Relaxed surfaces of Hf2V2C3 (R-3m)

Miller indices refer to the conventional cell with roughly a = 3.1 Å, c = 28.5 Å. A slab's termination, or an adsorbate's site, needn't be the most stable one. Unless it was free, the lattice is the bulk crystal's, which may come from another functional.

A (0001) slab with CHf2 beyond the crystal's formula (C4Hf4V2), relaxed in r2SCAN:
10
Lattice="3.1315 0 0 -1.5658 2.712 0 0 0 27.4888" pbc="T T F"
Hf 0 0 7.557
C 0 1.808 8.785
Hf 1.566 0.904 10.188
C 0 0 11.636
V 0 1.808 12.608
V 1.566 0.904 14.881
C 0 0 15.853
Hf 0 1.808 17.301
C 1.566 0.904 18.704
Hf 0 0 19.932

A (0001) slab with C2Hf2V2 beyond the crystal's formula (C5Hf4V4), relaxed in r2SCAN:
13
Lattice="3.1315 0 0 -1.5658 2.712 0 0 0 31.9794" pbc="T T F"
Hf 0 0 7.577
C 0 1.808 8.914
V 1.566 0.904 9.931
V 0 0 12.204
C 0 1.808 13.176
Hf 1.566 0.904 14.662
C 0 0 15.99
Hf 0 1.808 17.318
C 1.566 0.904 18.803
V 0 0 19.775
V 0 1.808 22.048
C 1.566 0.904 23.065
Hf 0 0 24.403
